Relaxed structures: P3221 SiO2(10-10) on Pnma CaTiO3(100)

3 cells of SiO2(10-10) on 2 of CaTiO3(100), with [0001] along [001]; the film is strained by +4.2% and −0.4% in the plane and −0.7% along its normal. The learned potential PET-MAD placed the film on the substrate, for up to three pairs of terminations. DFT then relaxed up to 6 Å on each side of the interface, with the rest of the substrate held and the rest of the film rigid, and the same atoms of each slab alone.

The interface (28 Ca, 174 O, 45 Si and 28 Ti atoms), relaxed in r2SCAN+rVV10:
275
Lattice="5.3625 0 0 0 15.2399 0 0 0 53.76" pbc="T T F"
O 3.659 0.098 6.981
O 3.658 3.716 6.977
O 3.659 7.718 6.981
O 3.658 11.336 6.977
O 0.365 1.906 7.633
O 0.365 9.526 7.633
Ca 2.693 5.717 7.737
Ca 2.693 13.337 7.737
Ti 5.133 0.077 7.93
Ti 5.133 3.736 7.928
O 5.293 5.716 7.858
Ti 5.133 7.697 7.93
Ti 5.133 11.356 7.928
O 5.293 13.336 7.858
Ca 2.589 1.908 8.053
Ca 2.589 9.528 8.053
O 1.648 4.032 8.999
O 1.648 7.401 8.999
O 1.648 11.651 8.999
O 1.648 15.021 8.999
O 4.328 0.264 9.552
O 4.329 3.547 9.552
O 4.328 7.884 9.552
O 4.329 11.167 9.552
Ca 0.031 5.715 10.385
Ca 0.031 13.335 10.385
O 2.291 1.906 10.528
O 2.291 9.526 10.528
Ti 2.605 3.816 10.589
Ti 2.604 7.617 10.589
Ti 2.605 11.436 10.589
Ti 2.604 15.237 10.589
O 3.076 5.715 10.686
O 3.076 13.335 10.686
Ca 5.276 1.905 10.913
Ca 5.276 9.525 10.913
O 1.119 4.124 11.756
O 1.119 7.306 11.756
O 1.119 11.743 11.756
O 1.119 14.926 11.756
O 3.803 0.304 12.2
O 3.803 3.506 12.2
O 3.803 7.924 12.2
O 3.803 11.126 12.2
Ca 2.637 5.715 13.118
Ca 2.637 13.335 13.118
O 0.408 1.905 13.244
O 0.408 9.525 13.244
Ti 0 0 13.343
Ti 0 3.81 13.343
Ti 0 7.62 13.343
Ti 0 11.43 13.343
O 4.954 5.715 13.442
O 4.954 13.335 13.442
Ca 2.725 1.905 13.568
Ca 2.725 9.525 13.568
O 1.559 4.114 14.486
O 1.559 7.316 14.486
O 1.559 11.734 14.486
O 1.559 14.936 14.486
O 4.24 0.304 14.922
O 4.24 3.506 14.922
O 4.24 7.924 14.922
O 4.24 11.126 14.922
Ca 0.044 5.715 15.84
Ca 0.044 13.335 15.84
O 2.273 1.905 15.966
O 2.273 9.525 15.966
Ti 2.681 0 16.065
Ti 2.681 3.81 16.065
Ti 2.681 7.62 16.065
Ti 2.681 11.43 16.065
O 3.089 5.715 16.164
O 3.089 13.335 16.164
Ca 5.319 1.905 16.29
Ca 5.319 9.525 16.29
O 1.122 4.114 17.207
O 1.122 7.316 17.207
O 1.122 11.734 17.207
O 1.122 14.936 17.207
O 3.803 0.304 17.645
O 3.803 3.506 17.645
O 3.803 7.924 17.645
O 3.803 11.126 17.645
Ca 2.637 5.715 18.562
Ca 2.637 13.335 18.562
O 0.408 1.905 18.688
O 0.408 9.525 18.688
Ti 0 0 18.787
Ti 0 3.81 18.787
Ti 0 7.62 18.787
Ti 0 11.43 18.787
O 4.954 5.715 18.886
O 4.954 13.335 18.886
Ca 2.725 1.905 19.012
Ca 2.725 9.525 19.012
O 1.621 4.081 19.895
O 1.554 11.719 19.855
O 1.545 7.284 19.977
O 1.529 14.982 19.957
O 4.231 0.302 20.343
O 4.207 11.119 20.297
O 4.282 3.499 20.417
O 4.25 7.898 20.39
Ca 0.015 13.341 21.313
O 2.351 1.903 21.45
Ca 0.049 5.817 21.362
O 2.27 9.491 21.394
Ti 2.717 3.829 21.463
Ti 2.692 7.652 21.528
Ti 2.65 11.446 21.49
O 3.056 13.355 21.513
Ti 2.702 15.211 21.492
O 3.076 5.683 21.649
Ca 0.035 1.788 21.677
Ca 5.299 9.629 21.664
O 1.01 3.983 22.461
O 1.06 11.709 22.485
O 1.252 7.325 22.806
O 1.209 14.979 22.754
O 3.859 0.237 23.049
O 3.74 11.206 22.965
O 3.816 7.899 23.123
O 3.609 3.57 23.32
O 0.257 9.522 23.924
O 0.339 1.918 24.044
Ti 0.011 3.852 23.954
O 5.085 5.687 23.951
Ca 2.643 13.277 23.973
Ca 2.778 5.854 24.108
Ca 2.603 1.721 24.245
Ti 0.017 7.693 24.245
O 4.922 13.351 24.184
Ca 2.668 9.694 24.29
Ti 0.052 11.462 24.266
Ti 5.313 15.165 24.279
O 1.596 11.603 25.016
O 1.214 4.087 25.43
O 1.481 14.751 25.521
O 1.535 8.079 25.606
O 4.249 7.211 25.748
O 4.264 10.984 25.716
O 4.207 0.501 25.754
O 2.892 2.521 26.548
Si 2.005 3.879 26.805
O 2.977 5.184 26.829
O 2.916 12.939 26.82
Si 3.458 11.415 27.032
Si 1.859 14.152 26.995
Si 3.657 1.162 27.108
Si 3.739 6.6 27.148
Si 1.776 8.714 27.094
O 2.337 10.233 27.185
O 2.615 0.129 27.782
O 2.847 7.751 27.821
O 0.627 13.592 27.883
O 0.473 8.607 28.023
O 1.111 3.663 28.126
O 4.727 1.67 28.178
O 4.778 6.263 28.331
O 4.38 11.536 28.381
Si 0.101 12.559 29.027
Si 0.329 2.597 29.077
Si 0.196 7.452 29.123
O 1.377 1.581 29.736
O 1.419 6.604 29.72
O 1.316 11.689 29.674
O 4.86 3.39 30.208
O 4.834 13.485 30.204
O 4.877 8.31 30.294
O 2.648 9.666 30.827
O 2.619 4.558 30.863
O 2.624 14.733 30.859
Si 1.969 0.95 31.088
Si 1.98 6.027 31.1
Si 1.955 11.121 31.056
Si 3.719 3.481 31.366
Si 3.719 8.561 31.366
Si 3.719 13.641 31.366
O 3.064 2.018 31.595
O 3.064 7.098 31.595
O 3.064 12.178 31.595
O 0.775 0.832 32.166
O 0.775 5.912 32.166
O 0.775 10.992 32.166
O 4.345 4.017 32.755
O 4.345 9.098 32.755
O 4.345 14.177 32.755
Si 0.163 4.967 33.32
Si 0.163 10.047 33.32
Si 0.163 15.127 33.32
O 1.345 4.017 33.883
O 1.345 9.097 33.883
O 1.345 14.177 33.883
O 4.915 0.835 34.475
O 4.915 5.915 34.475
O 4.915 10.995 34.475
O 2.62 2.016 35.043
O 2.62 7.096 35.043
O 2.62 12.176 35.043
Si 1.968 3.48 35.272
Si 1.968 8.56 35.272
Si 1.968 13.64 35.272
Si 3.719 0.941 35.56
Si 3.719 6.021 35.56
Si 3.719 11.101 35.56
O 3.064 4.558 35.788
O 3.064 9.638 35.788
O 3.064 14.718 35.788
O 0.775 3.372 36.359
O 0.775 8.452 36.359
O 0.775 13.532 36.359
O 4.345 1.477 36.948
O 4.345 6.558 36.948
O 4.345 11.637 36.948
Si 0.163 2.427 37.514
Si 0.163 7.507 37.514
Si 0.163 12.587 37.514
O 1.345 1.477 38.077
O 1.345 6.557 38.077
O 1.345 11.637 38.077
O 4.915 3.375 38.668
O 4.915 8.455 38.668
O 4.915 13.535 38.668
O 2.62 4.556 39.236
O 2.62 9.636 39.236
O 2.62 14.716 39.236
Si 1.968 0.94 39.465
Si 1.968 6.02 39.465
Si 1.968 11.1 39.465
Si 3.719 3.481 39.753
Si 3.719 8.561 39.753
Si 3.719 13.641 39.753
O 3.064 2.018 39.982
O 3.064 7.098 39.982
O 3.064 12.178 39.982
O 0.775 0.832 40.552
O 0.775 5.912 40.552
O 0.775 10.992 40.552
O 4.353 4.011 41.143
O 4.353 9.091 41.143
O 4.353 14.171 41.143
Si 0.18 4.95 41.701
Si 0.18 10.03 41.701
Si 0.18 15.11 41.701
O 1.375 4.009 42.259
O 1.375 9.089 42.259
O 1.375 14.169 42.259
O 4.965 0.798 42.886
O 4.965 5.878 42.886
O 4.965 10.958 42.886
O 2.79 2.147 43.468
O 2.79 7.227 43.468
O 2.79 12.307 43.468
Si 2.016 3.548 43.665
Si 2.016 8.628 43.665
Si 2.016 13.708 43.665
Si 3.794 0.995 43.986
Si 3.794 6.074 43.986
Si 3.794 11.154 43.986
O 3.001 4.694 44.214
O 3.001 9.774 44.214
O 3.001 14.854 44.214
O 0.794 3.308 44.717
O 0.794 8.388 44.717
O 0.794 13.468 44.717
O 4.505 1.421 45.377
O 4.505 6.501 45.377
O 4.505 11.581 45.377
Si 0.545 2.094 45.758
Si 0.545 7.174 45.758
Si 0.545 12.254 45.758
O 1.528 1.617 46.797
O 1.528 6.697 46.797
O 1.528 11.777 46.797

The strained slab of P3221 SiO2(10-10) alone (90 O and 45 Si atoms), relaxed in r2SCAN+rVV10:
135
Lattice="5.3625 0 0 0 15.2399 0 0 0 34.56" pbc="T T F"
O 4.626 1.836 6.892
O 5.139 11.162 7.054
O 2.147 2.804 7.539
O 0.066 5.184 7.52
O 3.468 7.501 7.566
O 2.946 12.766 7.679
Si 3.457 1.801 7.879
Si 1.4 4.155 8.041
Si 3.968 11.443 7.99
O 2.663 0.245 8.099
Si 4.092 5.953 8.124
O 2.686 5.186 8.159
Si 2.525 8.601 8.23
O 2.913 10.105 8.233
Si 2.204 14.016 8.263
O 1.162 8.263 8.989
O 0.94 13.696 9.167
O 4.061 2.005 9.47
O 0.817 3.736 9.465
O 4.506 6.541 9.587
O 4.353 11.829 9.561
Si 0.051 2.527 10.202
Si 0.289 7.491 10.201
Si 0.202 12.651 10.208
O 1.15 1.42 10.745
O 1.426 6.567 10.813
O 1.338 11.646 10.771
O 4.9 8.454 11.281
O 4.94 13.553 11.392
O 4.977 3.359 11.514
O 2.639 4.569 11.928
O 2.635 9.657 11.916
O 2.637 14.751 11.899
Si 1.924 0.979 12.115
Si 1.988 6.003 12.202
Si 1.964 11.121 12.161
Si 3.717 3.492 12.454
Si 3.717 8.572 12.454
Si 3.717 13.652 12.454
O 3.062 2.029 12.683
O 3.062 7.109 12.683
O 3.062 12.189 12.683
O 0.772 0.843 13.254
O 0.772 5.923 13.254
O 0.772 11.003 13.254
O 4.342 4.028 13.842
O 4.342 9.108 13.842
O 4.342 14.188 13.842
Si 0.161 4.978 14.408
Si 0.161 10.058 14.408
Si 0.161 15.138 14.408
O 1.342 4.028 14.971
O 1.342 9.108 14.971
O 1.342 14.188 14.971
O 4.913 0.846 15.563
O 4.913 5.926 15.563
O 4.913 11.006 15.563
O 2.618 2.027 16.131
O 2.618 7.107 16.131
O 2.618 12.187 16.131
Si 1.965 3.491 16.36
Si 1.965 8.571 16.36
Si 1.965 13.651 16.36
Si 3.717 0.952 16.648
Si 3.717 6.032 16.648
Si 3.717 11.112 16.648
O 3.062 4.569 16.876
O 3.062 9.649 16.876
O 3.062 14.729 16.876
O 0.772 3.383 17.447
O 0.772 8.463 17.447
O 0.772 13.543 17.447
O 4.342 1.488 18.036
O 4.342 6.568 18.036
O 4.342 11.648 18.036
Si 0.161 2.438 18.602
Si 0.161 7.518 18.602
Si 0.161 12.598 18.602
O 1.342 1.488 19.165
O 1.342 6.568 19.165
O 1.342 11.648 19.165
O 4.913 3.386 19.756
O 4.913 8.466 19.756
O 4.913 13.546 19.756
O 2.618 4.567 20.324
O 2.618 9.647 20.324
O 2.618 14.727 20.324
Si 1.965 0.951 20.553
Si 1.965 6.031 20.553
Si 1.965 11.111 20.553
Si 3.717 3.492 20.841
Si 3.717 8.572 20.841
Si 3.717 13.652 20.841
O 3.062 2.029 21.07
O 3.062 7.109 21.07
O 3.062 12.189 21.07
O 0.772 0.843 21.64
O 0.772 5.923 21.64
O 0.772 11.003 21.64
O 4.35 4.022 22.231
O 4.35 9.102 22.231
O 4.35 14.182 22.231
Si 0.178 4.96 22.788
Si 0.178 10.04 22.788
Si 0.178 15.12 22.788
O 1.373 4.02 23.346
O 1.373 9.1 23.346
O 1.373 14.18 23.346
O 4.962 0.809 23.974
O 4.962 5.889 23.974
O 4.962 10.969 23.974
O 2.788 2.158 24.556
O 2.788 7.238 24.556
O 2.788 12.318 24.556
Si 2.014 3.559 24.753
Si 2.014 8.638 24.753
Si 2.014 13.719 24.753
Si 3.792 1.005 25.074
Si 3.792 6.085 25.074
Si 3.792 11.165 25.074
O 2.999 4.705 25.302
O 2.999 9.785 25.302
O 2.999 14.865 25.302
O 0.792 3.319 25.805
O 0.792 8.399 25.805
O 0.792 13.479 25.805
O 4.503 1.432 26.465
O 4.503 6.512 26.465
O 4.503 11.592 26.465
Si 0.543 2.105 26.846
Si 0.543 7.185 26.846
Si 0.543 12.265 26.846
O 1.526 1.628 27.885
O 1.526 6.708 27.885
O 1.526 11.788 27.885

The interface (28 Ca, 174 O, 45 Si and 28 Ti atoms), relaxed in r2SCAN+rVV10:
275
Lattice="5.3625 0 0 0 15.2399 0 0 0 53.76" pbc="T T F"
O 3.659 0.098 7.085
O 3.658 3.716 7.081
O 3.659 7.718 7.085
O 3.658 11.336 7.081
O 0.365 1.906 7.737
O 0.365 9.526 7.737
Ca 2.693 5.717 7.84
Ca 2.693 13.337 7.84
Ti 5.133 0.077 8.034
Ti 5.133 3.736 8.031
O 5.293 5.716 7.962
Ti 5.133 7.697 8.034
Ti 5.133 11.356 8.031
O 5.293 13.336 7.962
Ca 2.589 1.908 8.157
Ca 2.589 9.528 8.157
O 1.648 4.032 9.103
O 1.648 7.401 9.103
O 1.648 11.651 9.103
O 1.648 15.021 9.103
O 4.328 0.264 9.655
O 4.329 3.547 9.655
O 4.328 7.884 9.655
O 4.329 11.167 9.655
Ca 0.031 5.715 10.489
Ca 0.031 13.335 10.489
O 2.291 1.906 10.631
O 2.291 9.526 10.631
Ti 2.605 3.816 10.693
Ti 2.604 7.617 10.693
Ti 2.605 11.436 10.693
Ti 2.604 15.237 10.693
O 3.076 5.715 10.789
O 3.076 13.335 10.789
Ca 5.276 1.905 11.016
Ca 5.276 9.525 11.016
O 1.119 4.124 11.859
O 1.119 7.306 11.859
O 1.119 11.743 11.859
O 1.119 14.926 11.859
O 3.803 0.304 12.304
O 3.803 3.506 12.304
O 3.803 7.924 12.304
O 3.803 11.126 12.304
Ca 2.637 5.715 13.221
Ca 2.637 13.335 13.221
O 0.408 1.905 13.347
O 0.408 9.525 13.347
Ti 0 0 13.446
Ti 0 3.81 13.446
Ti 0 7.62 13.446
Ti 0 11.43 13.446
O 4.954 5.715 13.545
O 4.954 13.335 13.545
Ca 2.725 1.905 13.671
Ca 2.725 9.525 13.671
O 1.559 4.114 14.589
O 1.559 7.316 14.589
O 1.559 11.734 14.589
O 1.559 14.936 14.589
O 4.24 0.304 15.026
O 4.24 3.506 15.026
O 4.24 7.924 15.026
O 4.24 11.126 15.026
Ca 0.044 5.715 15.944
Ca 0.044 13.335 15.944
O 2.273 1.905 16.069
O 2.273 9.525 16.069
Ti 2.681 0 16.168
Ti 2.681 3.81 16.168
Ti 2.681 7.62 16.168
Ti 2.681 11.43 16.168
O 3.089 5.715 16.267
O 3.089 13.335 16.267
Ca 5.319 1.905 16.393
Ca 5.319 9.525 16.393
O 1.122 4.114 17.311
O 1.122 7.316 17.311
O 1.122 11.734 17.311
O 1.122 14.936 17.311
O 3.803 0.304 17.748
O 3.803 3.506 17.748
O 3.803 7.924 17.748
O 3.803 11.126 17.748
Ca 2.637 5.715 18.666
Ca 2.637 13.335 18.666
O 0.408 1.905 18.791
O 0.408 9.525 18.791
Ti 0 0 18.89
Ti 0 3.81 18.89
Ti 0 7.62 18.89
Ti 0 11.43 18.89
O 4.954 5.715 18.989
O 4.954 13.335 18.989
Ca 2.725 1.905 19.115
Ca 2.725 9.525 19.115
O 1.643 4.121 19.984
O 1.576 7.292 20.044
O 1.544 11.702 20.026
O 1.546 14.992 19.985
O 4.227 0.235 20.435
O 4.31 3.584 20.514
O 4.265 7.892 20.512
O 4.224 11.129 20.497
Ca 0.003 13.392 21.327
Ca 0.018 5.765 21.379
O 2.423 1.957 21.472
O 2.311 9.502 21.458
Ca 0.079 1.813 21.59
Ti 2.607 3.876 21.563
Ti 2.677 7.65 21.645
Ti 2.67 11.46 21.606
Ti 2.687 0.039 21.689
O 3.053 13.289 21.699
O 3.085 5.706 21.827
Ca 0.018 9.551 21.787
O 1.004 3.988 22.502
O 1.063 14.914 22.597
O 1.074 7.432 22.695
O 0.96 11.72 22.678
O 3.645 0.308 23.221
O 3.756 7.829 23.344
O 3.526 11.099 23.341
O 0.461 1.886 23.758
O 3.668 3.77 23.873
Ti 5.146 11.615 24.136
Ca 2.503 13.397 24.113
Ti 0.107 3.795 24.183
Ti 0.041 7.751 24.236
O 0.358 9.564 24.166
O 4.792 13.408 24.219
Ti 0.079 0.109 24.321
O 0.407 5.593 24.398
Ca 2.78 5.961 24.501
Ca 2.677 1.778 24.767
O 1.552 15.064 25.206
Ca 2.483 9.845 25.274
O 1.23 11.998 25.531
O 0.926 3.147 25.849
O 1.44 7.785 25.783
O 4.584 1.058 25.92
O 4.391 7.109 25.895
O 4.278 11.139 25.977
Si 0.221 2.006 26.784
Si 0.367 7.128 26.831
Si 0.193 11.72 26.777
O 1.124 5.804 27.427
O 1.405 1.164 27.528
O 1.09 10.592 27.538
O 5.071 12.866 27.838
O 4.757 2.819 27.899
O 5.281 7.952 28.166
O 2.894 14.356 28.401
O 2.962 9.204 28.494
O 2.638 4.04 28.626
Si 2.068 0.457 28.814
Si 1.962 5.492 28.785
Si 2.042 10.49 28.839
Si 3.854 13.147 28.903
O 3.103 6.629 29.044
Si 3.734 2.955 29.116
Si 3.925 8.022 29.05
O 2.968 11.794 29.051
O 3.083 1.527 29.48
O 0.925 0.123 29.908
O 0.956 5.413 30.044
O 1.042 10.311 30.08
O 4.512 3.466 30.423
O 4.477 13.533 30.353
O 4.427 8.459 30.523
Si 0.326 4.344 31.081
Si 0.29 9.339 31.12
Si 0.27 14.44 31.057
O 1.46 3.338 31.651
O 1.426 8.335 31.657
O 1.415 13.465 31.662
O 5.022 0.134 32.248
O 5.022 5.214 32.248
O 5.022 10.294 32.248
O 2.726 1.315 32.816
O 2.726 6.395 32.816
O 2.726 11.475 32.816
Si 2.074 2.779 33.045
Si 2.074 7.859 33.045
Si 2.074 12.939 33.045
Si 3.826 0.24 33.333
Si 3.826 5.32 33.333
Si 3.826 10.4 33.333
O 3.171 3.857 33.562
O 3.171 8.937 33.562
O 3.171 14.017 33.562
O 0.881 2.671 34.132
O 0.881 7.751 34.132
O 0.881 12.831 34.132
O 4.451 0.776 34.721
O 4.451 5.856 34.721
O 4.451 10.936 34.721
Si 0.27 1.726 35.287
Si 0.27 6.806 35.287
Si 0.27 11.886 35.287
O 1.451 0.776 35.85
O 1.451 5.856 35.85
O 1.451 10.936 35.85
O 5.022 2.674 36.441
O 5.022 7.754 36.441
O 5.022 12.834 36.441
O 2.726 3.855 37.01
O 2.726 8.935 37.01
O 2.726 14.015 37.01
Si 2.074 0.239 37.238
Si 2.074 5.319 37.238
Si 2.074 10.399 37.238
Si 3.826 2.78 37.526
Si 3.826 7.86 37.526
Si 3.826 12.94 37.526
O 3.171 1.317 37.755
O 3.171 6.397 37.755
O 3.171 11.477 37.755
O 0.881 0.131 38.326
O 0.881 5.211 38.326
O 0.881 10.291 38.326
O 4.451 3.316 38.915
O 4.451 8.396 38.915
O 4.451 13.476 38.915
Si 0.27 4.266 39.48
Si 0.27 9.346 39.48
Si 0.27 14.426 39.48
O 1.451 3.316 40.044
O 1.451 8.396 40.044
O 1.451 13.476 40.044
O 5.022 0.134 40.635
O 5.022 5.214 40.635
O 5.022 10.294 40.635
O 2.726 1.315 41.203
O 2.726 6.395 41.203
O 2.726 11.475 41.203
Si 2.074 2.779 41.432
Si 2.074 7.859 41.432
Si 2.074 12.939 41.432
Si 3.832 0.238 41.721
Si 3.832 5.318 41.721
Si 3.832 10.398 41.721
O 3.16 3.862 41.968
O 3.16 8.942 41.968
O 3.16 14.022 41.968
O 0.858 2.688 42.502
O 0.858 7.768 42.502
O 0.858 12.847 42.502
O 4.51 0.736 43.099
O 4.51 5.816 43.099
O 4.51 10.896 43.099
Si 0.285 1.728 43.669
Si 0.285 6.808 43.669
Si 0.285 11.888 43.669
O 1.544 0.99 44.328
O 1.544 6.07 44.328
O 1.544 11.15 44.328
O 4.89 2.695 44.759
O 4.89 7.775 44.759
O 4.89 12.855 44.759
O 3.059 4.403 45.606
O 3.059 9.483 45.606
O 3.059 14.563 45.606
Si 3.626 2.959 45.655
Si 3.626 8.039 45.655
Si 3.626 13.119 45.655
Si 1.876 0.489 45.888
Si 1.876 5.569 45.888
Si 1.876 10.649 45.888
O 2.87 1.792 46.374
O 2.87 6.872 46.374
O 2.87 11.952 46.374
O 0.668 0.071 46.727
O 0.668 5.151 46.727
O 0.668 10.231 46.727

The strained slab of P3221 SiO2(10-10) alone (90 O and 45 Si atoms), relaxed in r2SCAN+rVV10:
135
Lattice="5.3625 0 0 0 15.2399 0 0 0 34.56" pbc="T T F"
O 4.35 6.188 7.076
O 4.11 0.814 7.397
O 4.039 10.795 7.617
Si 5.301 6.595 8.173
Si 5.196 1.379 8.281
Si 5.166 11.468 8.364
O 1.272 0.758 8.599
O 1.307 5.875 8.6
O 1.283 10.92 8.608
O 4.994 2.652 9.264
O 5.016 7.742 9.28
O 4.979 12.798 9.268
O 2.769 4.017 9.748
O 2.759 9.066 9.799
O 2.767 14.172 9.779
Si 1.995 0.326 9.98
Si 1.999 5.41 9.985
Si 2.011 10.473 9.983
Si 3.761 2.883 10.307
Si 3.783 7.946 10.321
Si 3.756 13.033 10.325
O 3 1.474 10.511
O 3.037 6.527 10.515
O 3.002 11.622 10.541
O 0.816 0.136 11.082
O 0.827 5.213 11.085
O 0.815 10.292 11.077
O 4.398 3.352 11.715
O 4.413 8.412 11.733
O 4.405 13.502 11.727
Si 0.24 4.284 12.266
Si 0.246 9.364 12.267
Si 0.243 14.443 12.267
O 1.426 3.338 12.83
O 1.437 8.426 12.829
O 1.433 13.504 12.829
O 5.012 0.163 13.421
O 5.012 5.243 13.421
O 5.012 10.323 13.421
O 2.716 1.345 13.989
O 2.716 6.425 13.989
O 2.716 11.505 13.989
Si 2.064 2.808 14.218
Si 2.064 7.888 14.218
Si 2.064 12.968 14.218
Si 3.816 0.269 14.506
Si 3.816 5.349 14.506
Si 3.816 10.43 14.506
O 3.161 3.887 14.734
O 3.161 8.966 14.734
O 3.161 14.046 14.734
O 0.871 2.701 15.305
O 0.871 7.781 15.305
O 0.871 12.861 15.305
O 4.441 0.806 15.894
O 4.441 5.886 15.894
O 4.441 10.966 15.894
Si 0.26 1.756 16.46
Si 0.26 6.836 16.46
Si 0.26 11.916 16.46
O 1.441 0.805 17.023
O 1.441 5.885 17.023
O 1.441 10.965 17.023
O 5.012 2.703 17.614
O 5.012 7.783 17.614
O 5.012 12.863 17.614
O 2.716 3.885 18.182
O 2.716 8.965 18.182
O 2.716 14.045 18.182
Si 2.064 0.269 18.411
Si 2.064 5.348 18.411
Si 2.064 10.428 18.411
Si 3.816 2.809 18.699
Si 3.816 7.889 18.699
Si 3.816 12.97 18.699
O 3.161 1.347 18.928
O 3.161 6.427 18.928
O 3.161 11.506 18.928
O 0.871 0.161 19.499
O 0.871 5.241 19.499
O 0.871 10.321 19.499
O 4.441 3.346 20.087
O 4.441 8.426 20.087
O 4.441 13.506 20.087
Si 0.26 4.296 20.653
Si 0.26 9.376 20.653
Si 0.26 14.456 20.653
O 1.441 3.345 21.216
O 1.441 8.425 21.216
O 1.441 13.505 21.216
O 5.012 0.163 21.808
O 5.012 5.243 21.808
O 5.012 10.323 21.808
O 2.716 1.345 22.376
O 2.716 6.425 22.376
O 2.716 11.505 22.376
Si 2.064 2.808 22.605
Si 2.064 7.888 22.605
Si 2.064 12.968 22.605
Si 3.822 0.267 22.894
Si 3.822 5.347 22.894
Si 3.822 10.427 22.894
O 3.15 3.892 23.141
O 3.15 8.972 23.141
O 3.15 14.052 23.141
O 0.848 2.717 23.675
O 0.848 7.797 23.675
O 0.848 12.877 23.675
O 4.5 0.766 24.272
O 4.5 5.846 24.272
O 4.5 10.926 24.272
Si 0.275 1.757 24.842
Si 0.275 6.837 24.842
Si 0.275 11.917 24.842
O 1.534 1.019 25.501
O 1.534 6.099 25.501
O 1.534 11.179 25.501
O 4.88 2.724 25.932
O 4.88 7.804 25.932
O 4.88 12.884 25.932
Si 3.616 2.989 26.828
O 3.049 4.433 26.779
Si 3.616 8.068 26.828
O 3.049 9.513 26.779
Si 3.616 13.149 26.828
O 3.049 14.593 26.779
Si 1.866 0.519 27.061
Si 1.866 5.599 27.061
Si 1.866 10.679 27.061
O 2.86 1.822 27.547
O 2.86 6.902 27.547
O 2.86 11.982 27.547
O 0.658 0.101 27.899
O 0.658 5.181 27.899
O 0.658 10.26 27.899
